Relaxed point defects in WZr7B16 (P6/mmm)

Each is one defect in a periodic cell, named by the atoms that it adds and removes. Nearby atoms may have rearranged, and its site needn't be the most stable one. Unless it was free, the lattice is the bulk crystal's, which may come from another functional.

One Zr vacancy (B48W3Zr20), relaxed in r2SCAN:
71
Lattice="6.2936 0 -7.0231 -3.1468 5.4504 -7.0231 3.1468 5.4504 7.0231" pbc="T T T"
Zr 4.695 2.769 -10.536
Zr 0.051 5.45 -10.536
Zr 4.695 8.132 -10.536
B 3.147 3.685 -8.764
B 1.618 4.568 -8.764
B 4.675 4.568 -8.764
B 1.618 6.333 -8.764
B 4.675 6.333 -8.764
B 3.147 7.215 -8.764
Zr 1.576 2.729 -7.025
Zr 4.72 2.725 -7.023
Zr 0 5.45 -7.023
W 3.147 5.45 -6.975
Zr 6.289 5.45 -7.025
Zr 1.576 8.172 -7.025
Zr 4.72 8.176 -7.023
B 4.765 0.882 -5.283
B 3.156 1.809 -5.302
B 6.294 1.765 -5.283
B -0.011 3.637 -5.302
B 3.151 3.641 -5.286
B 6.296 3.622 -5.302
B 1.578 4.55 -5.286
B 4.711 4.542 -5.286
B -1.618 4.568 -5.283
B -1.618 6.333 -5.283
B 1.578 6.351 -5.286
B 4.711 6.359 -5.286
B -0.011 7.263 -5.302
B 3.151 7.26 -5.286
B 6.296 7.279 -5.302
B 3.156 9.092 -5.302
B 6.294 9.136 -5.283
B 4.765 10.018 -5.283
Zr 1.573 2.725 -3.512
Zr 4.746 2.681 -3.51
Zr -0.051 5.45 -3.51
Zr 3.147 5.45 -3.525
Zr 6.294 5.45 -3.512
Zr 1.573 8.176 -3.512
Zr 4.746 8.22 -3.51
B 1.569 0.901 -1.737
B -0.005 1.809 -1.737
B 3.158 1.813 -1.721
B -0.009 3.641 -1.721
B 3.151 3.646 -1.737
B 6.291 3.622 -1.721
B 4.708 4.545 -1.737
B 7.876 4.542 -1.737
B 1.582 4.551 -1.737
B 1.582 6.349 -1.737
B 4.708 6.356 -1.737
B 7.876 6.359 -1.737
B -0.009 7.259 -1.721
B 3.151 7.255 -1.737
B 6.291 7.279 -1.721
B -0.005 9.091 -1.737
B 3.158 9.088 -1.721
B 1.569 10 -1.737
Zr 1.571 2.721 0.002
W 3.147 5.45 0
Zr 6.298 5.45 0.002
Zr 1.571 8.18 0.002
B 3.143 3.646 1.737
B 1.586 4.545 1.737
B 4.712 4.551 1.737
B 4.712 6.349 1.737
B 1.586 6.356 1.737
B 3.143 7.255 1.737
Zr 3.147 5.45 3.525
W 3.147 5.45 6.975
